Relaxed structures from a DFT study of F2 adsorbed on amorphous Si3N4 with 4.3 NH2 and 4.3 NH per nm²

They can include metastable forms and reference structures, such as a clean host or a free molecule. Learned potentials proposed many of the starting structures, and made any amorphous part.

A slab (F2H28N46Si31), relaxed in r2SCAN+rVV10 with the first 39 atoms held:
107
Lattice="10.7284 0 0 0.5929 10.8538 0 0 0 26" pbc="T T F"
H 2.188 4.547 5
H 5.754 2.33 5.18
H 10.494 4.261 5.169
H 3.997 7.335 5.398
H 6.981 8.052 5.417
H 3.483 2.948 5.589
H 6.258 10.457 5.727
H 5.228 4.859 5.786
Si 1.007 4.577 5.898
H 1.956 8.568 6.009
H 10.335 1.802 6.179
N 3.734 6.919 6.282
Si 5.192 1.868 6.478
N 3.711 2.662 6.536
N 8.811 6.255 6.483
H 2.967 10.382 6.474
N 5.474 0.144 6.553
H 8.732 0.884 6.606
H 11.187 8.916 6.608
N 0.959 6.191 6.706
Si 7.428 7.49 6.714
N 8.138 0.096 6.828
Si 4.791 5.75 6.882
Si 2.231 7.385 6.867
N 10.335 8.554 7.019
N 1.193 3.546 7.276
Si 10.277 6.88 7.401
N 3.258 10.443 7.433
Si 10.619 2.415 7.501
N 6.178 6.616 7.522
Si 6.697 0.455 7.707
N 6.376 2.136 7.84
Si 2.889 3.427 7.774
Si 9.291 9.658 7.783
Si 8.696 4.95 7.914
N 7.897 8.588 7.904
N 9.094 3.269 7.985
N 3.942 4.813 8.137
N 2.371 7.853 8.543
Si 2.26 0.794 8.616
N 0.537 1.139 8.568
Si 3.485 9.262 8.63
Si 7.495 3.031 8.842
N 9.808 5.956 8.79
N 7.274 4.743 8.89
N 3.082 2.26 8.993
N 4.978 8.632 9.002
Si 6.637 8.916 9.04
Si 6.423 6.203 9.215
N 7.099 10.53 9.342
N 9.637 10.514 9.32
Si 3.923 5.101 9.818
N 3.418 10.559 9.81
Si 10.515 0.264 9.899
Si 1.959 7.079 10.1
N 7.038 7.588 10.096
N 5.007 6.293 10.233
N 2.293 5.353 10.258
N 7.787 2.472 10.466
Si 10.032 5.753 10.456
Si 8.412 10.331 10.517
Si 3.672 2.451 10.609
N 4.641 3.804 10.611
Si 4.695 7.946 10.62
N 0.953 9.682 10.618
N 11.108 7.057 10.771
N 10.531 4.124 10.86
N 3.026 7.998 11.142
N 4.741 1.266 11.226
N 10.48 1.363 11.272
Si 9.417 2.778 11.294
Si 4.377 10.707 11.263
Si 1.471 4.255 11.352
Si 10.623 8.578 11.437
N 8.945 8.856 11.39
H 4.951 4.106 11.53
N 8.728 6.026 11.522
Si 6.443 1.783 11.559
N 2.23 2.703 11.559
Si 7.897 7.5 11.557
N 5.255 9.279 11.59
Si 2.137 9.369 11.842
N 7.376 0.391 11.892
Si 1.287 1.397 12.176
H 8.575 5.311 12.227
N 2.932 10.84 12.312
H 5.744 9.116 12.465
H 7.884 10.702 12.739
N 6.198 2.789 12.916
N 8.983 3.219 12.91
N 1.703 4.992 12.942
N 0.854 8.822 12.883
H 1.27 5.907 13.031
N 6.968 7.585 13.016
H 6.763 3.602 13.098
H 3.224 5.188 13.146
H 6.251 6.881 13.161
H 5.268 2.887 13.294
F 4.22 5.277 13.25
H 8.393 2.564 13.411
H 9.818 3.36 13.47
H 1.406 4.404 13.716
H 0.95 8.191 13.664
N 0.758 1.917 13.787
H 7.507 7.677 13.867
H 0.214 1.217 14.29
F 1.951 2.025 14.595

A slab (F2H28N46Si31), relaxed in r2SCAN+rVV10 with the first 39 atoms held:
107
Lattice="10.7284 0 0 0.5929 10.8538 0 0 0 26" pbc="T T F"
H 2.188 4.547 5
H 5.754 2.33 5.18
H 10.494 4.261 5.169
H 3.997 7.335 5.398
H 6.981 8.052 5.417
H 3.483 2.948 5.589
H 6.258 10.457 5.727
H 5.228 4.859 5.786
Si 1.007 4.577 5.898
H 1.956 8.568 6.009
H 10.335 1.802 6.179
N 3.734 6.919 6.282
Si 5.192 1.868 6.478
N 3.711 2.662 6.536
N 8.811 6.255 6.483
H 2.967 10.382 6.474
N 5.474 0.144 6.553
H 8.732 0.884 6.606
H 11.187 8.916 6.608
N 0.959 6.191 6.706
Si 7.428 7.49 6.714
N 8.138 0.096 6.828
Si 4.791 5.75 6.882
Si 2.231 7.385 6.867
N 10.335 8.554 7.019
N 1.193 3.546 7.276
Si 10.277 6.88 7.401
N 3.258 10.443 7.433
Si 10.619 2.415 7.501
N 6.178 6.616 7.522
Si 6.697 0.455 7.707
N 6.376 2.136 7.84
Si 2.889 3.427 7.774
Si 9.291 9.658 7.783
Si 8.696 4.95 7.914
N 7.897 8.588 7.904
N 9.094 3.269 7.985
N 3.942 4.813 8.137
N 2.371 7.853 8.543
Si 2.226 0.79 8.615
N 0.512 1.113 8.598
Si 3.473 9.263 8.626
Si 7.496 3.035 8.828
N 9.824 5.966 8.796
N 7.268 4.742 8.867
N 3.068 2.248 8.981
N 4.973 8.656 9.007
Si 6.637 8.915 9.027
Si 6.424 6.199 9.212
N 7.101 10.536 9.321
N 9.686 10.452 9.361
Si 3.928 5.101 9.815
N 3.338 10.535 9.816
Si 10.527 0.24 10.017
Si 1.955 7.073 10.124
N 7.027 7.591 10.072
N 5.008 6.294 10.236
N 2.309 5.348 10.263
N 7.788 2.484 10.448
Si 9.979 5.722 10.464
Si 8.38 10.36 10.499
Si 3.653 2.464 10.595
N 4.648 3.798 10.573
Si 4.706 7.95 10.612
N 10.504 4.116 10.868
N 0.391 6.938 10.882
N 3.025 8.001 11.129
N 0.829 9.739 11.118
N 4.757 1.28 11.172
Si 4.378 10.735 11.229
N 10.487 1.408 11.291
Si 9.417 2.785 11.296
Si 1.449 4.283 11.374
N 8.598 5.958 11.436
N 8.788 8.918 11.407
Si 6.443 1.819 11.515
N 2.23 2.727 11.549
H 5.1 4.008 11.46
Si 7.868 7.489 11.539
N 5.256 9.296 11.579
N 7.396 0.456 11.887
Si 2.27 9.343 11.99
Si 10.342 8.98 12.066
Si 1.301 1.431 12.224
N 11.003 7.446 12.216
N 2.413 0.058 12.293
H 8.615 5.388 12.274
H 5.563 9.108 12.526
H 7.802 10.717 12.683
N 6.154 2.922 12.797
N 8.974 3.17 12.938
N 1.508 5.029 12.949
H 0.604 6.795 12.922
N 6.983 7.501 13.03
H 2.375 5.525 13.129
H 6.926 3.433 13.199
H 8.583 2.373 13.43
H 5.399 2.734 13.437
H 6.673 6.614 13.403
H 9.807 3.439 13.454
F 2.129 8.836 13.509
F 10.229 9.653 13.522
H 1.364 4.363 13.701
N 0.811 1.84 13.834
H 7.37 8.063 13.775
H 10.725 1.321 14.141
H 1.545 1.675 14.514

A slab (F2H28N46Si31), relaxed in r2SCAN+rVV10 with the first 39 atoms held:
107
Lattice="10.7284 0 0 0.5929 10.8538 0 0 0 26" pbc="T T F"
H 2.188 4.547 5
H 5.754 2.33 5.18
H 10.494 4.261 5.169
H 3.997 7.335 5.398
H 6.981 8.052 5.417
H 3.483 2.948 5.589
H 6.258 10.457 5.727
H 5.228 4.859 5.786
Si 1.007 4.577 5.898
H 1.956 8.568 6.009
H 10.335 1.802 6.179
N 3.734 6.919 6.282
Si 5.192 1.868 6.478
N 3.711 2.662 6.536
N 8.811 6.255 6.483
H 2.967 10.382 6.474
N 5.474 0.144 6.553
H 8.732 0.884 6.606
H 11.187 8.916 6.608
N 0.959 6.191 6.706
Si 7.428 7.49 6.714
N 8.138 0.096 6.828
Si 4.791 5.75 6.882
Si 2.231 7.385 6.867
N 10.335 8.554 7.019
N 1.193 3.546 7.276
Si 10.277 6.88 7.401
N 3.258 10.443 7.433
Si 10.619 2.415 7.501
N 6.178 6.616 7.522
Si 6.697 0.455 7.707
N 6.376 2.136 7.84
Si 2.889 3.427 7.774
Si 9.291 9.658 7.783
Si 8.696 4.95 7.914
N 7.897 8.588 7.904
N 9.094 3.269 7.985
N 3.942 4.813 8.137
N 2.371 7.853 8.543
Si 2.284 0.805 8.621
N 0.554 1.148 8.568
Si 3.483 9.261 8.63
Si 7.487 3.039 8.837
N 9.805 5.963 8.781
N 7.279 4.749 8.904
N 3.089 2.281 9.023
N 4.983 8.648 8.988
Si 6.635 8.92 9.039
Si 6.406 6.207 9.218
N 7.114 10.533 9.337
N 9.656 10.53 9.299
Si 3.914 5.083 9.821
N 3.431 10.563 9.809
Si 10.537 0.255 9.879
Si 1.976 7.055 10.105
N 6.991 7.601 10.131
N 4.967 6.304 10.173
N 2.288 5.326 10.275
Si 10.018 5.759 10.445
N 7.791 2.491 10.477
Si 8.438 10.312 10.488
Si 4.727 7.943 10.61
N 0.978 9.683 10.604
Si 3.689 2.475 10.656
N 4.657 3.823 10.656
N 10.511 4.105 10.769
N 0.39 7.04 10.774
N 3.045 7.992 11.135
N 4.759 1.266 11.234
Si 9.451 2.767 11.187
N 10.479 1.356 11.265
N 8.992 8.851 11.325
Si 4.397 10.704 11.256
Si 1.429 4.254 11.388
Si 10.658 8.572 11.415
H 5.154 4.217 11.468
N 8.753 6.041 11.548
Si 6.468 1.739 11.577
N 2.226 2.708 11.605
Si 7.926 7.533 11.563
N 5.257 9.28 11.593
H 8.017 5.354 11.772
Si 2.165 9.36 11.828
N 7.398 0.344 11.869
Si 1.3 1.378 12.178
N 2.952 10.836 12.306
H 5.802 9.098 12.435
F 6.394 5.139 12.453
H 7.976 10.677 12.731
N 9.09 3.171 12.943
H 6.362 3.704 12.908
N 0.872 8.829 12.872
N 6.421 2.658 13.025
N 1.296 4.853 12.995
H 9.123 4.187 13.056
H 1.036 5.822 13.109
N 7.074 7.737 13.051
H 8.133 2.843 13.254
H 6.599 6.862 13.286
H 9.862 2.768 13.518
H 2.042 4.609 13.632
H 0.981 8.158 13.618
H 5.699 2.351 13.667
N 0.613 1.68 13.794
H 7.674 8.008 13.82
H 0.276 0.796 14.183
F 1.691 2.016 14.685

A slab (H28N46Si31), relaxed in r2SCAN+rVV10 with the first 39 atoms held:
105
Lattice="10.7284 0 0 0.5929 10.8538 0 0 0 26" pbc="T T F"
H 2.188 4.547 5
H 5.754 2.33 5.18
H 10.494 4.261 5.169
H 3.997 7.335 5.398
H 6.981 8.052 5.417
H 3.483 2.948 5.589
H 6.258 10.457 5.727
H 5.228 4.859 5.786
Si 1.007 4.577 5.898
H 1.956 8.568 6.009
H 10.335 1.802 6.179
N 3.734 6.919 6.282
Si 5.192 1.868 6.478
N 3.711 2.662 6.536
N 8.811 6.255 6.483
H 2.967 10.382 6.474
N 5.474 0.144 6.553
H 8.732 0.884 6.606
H 11.187 8.916 6.608
N 0.959 6.191 6.706
Si 7.428 7.49 6.714
N 8.138 0.096 6.828
Si 4.791 5.75 6.882
Si 2.231 7.385 6.867
N 10.335 8.554 7.019
N 1.193 3.546 7.276
Si 10.277 6.88 7.401
N 3.258 10.443 7.433
Si 10.619 2.415 7.501
N 6.178 6.616 7.522
Si 6.697 0.455 7.707
N 6.376 2.136 7.84
Si 2.889 3.427 7.774
Si 9.291 9.658 7.783
Si 8.696 4.95 7.914
N 7.897 8.588 7.904
N 9.094 3.269 7.985
N 3.942 4.813 8.137
N 2.371 7.853 8.543
Si 2.231 0.779 8.623
N 0.521 1.137 8.567
Si 3.479 9.254 8.624
Si 7.486 3.033 8.838
N 9.822 5.994 8.822
N 7.279 4.749 8.883
N 3.069 2.237 8.987
N 4.971 8.62 8.974
Si 6.624 8.927 9.016
Si 6.423 6.196 9.217
N 7.035 10.548 9.316
N 9.573 10.609 9.285
Si 3.94 5.037 9.821
N 3.35 10.518 9.833
Si 10.448 0.312 9.904
Si 2.014 6.991 10.056
N 6.953 7.618 10.13
N 2.306 5.261 10.237
N 5.013 6.237 10.24
N 7.728 2.508 10.475
Si 10.035 5.799 10.509
Si 8.345 10.396 10.474
Si 3.599 2.405 10.63
N 4.616 3.73 10.613
Si 4.777 7.917 10.587
N 0.764 9.75 10.737
N 10.472 4.142 10.887
N 0.506 7.004 10.87
N 3.064 7.942 11.064
N 4.665 1.233 11.285
N 10.398 1.402 11.261
Si 9.363 2.809 11.307
N 8.855 8.965 11.328
Si 4.308 10.661 11.313
Si 1.42 4.224 11.376
Si 6.376 1.811 11.546
H 5.063 3.954 11.5
N 8.707 6.09 11.525
N 2.154 2.63 11.561
Si 7.917 7.587 11.551
Si 2.082 9.256 11.626
N 5.229 9.257 11.602
N 7.337 0.454 11.885
N 0.595 7.777 12.105
Si 1.183 1.333 12.222
Si 10.366 9.304 12.19
H 8.586 5.429 12.283
N 2.829 10.704 12.326
H 5.74 9.082 12.461
H 7.75 10.692 12.667
N 6.109 2.915 12.835
N 1.51 5.028 12.924
H 0.737 7.128 12.882
N 8.931 3.188 12.952
H 2.415 5.452 13.098
N 7.058 7.671 13.066
H 6.889 3.43 13.219
H 8.538 2.381 13.428
H 6.627 6.821 13.409
H 5.38 2.709 13.5
H 9.775 3.421 13.468
H 1.307 4.405 13.7
N 0.731 1.793 13.83
H 7.61 8.075 13.812
H 10.711 1.201 14.181
H 1.506 1.702 14.478
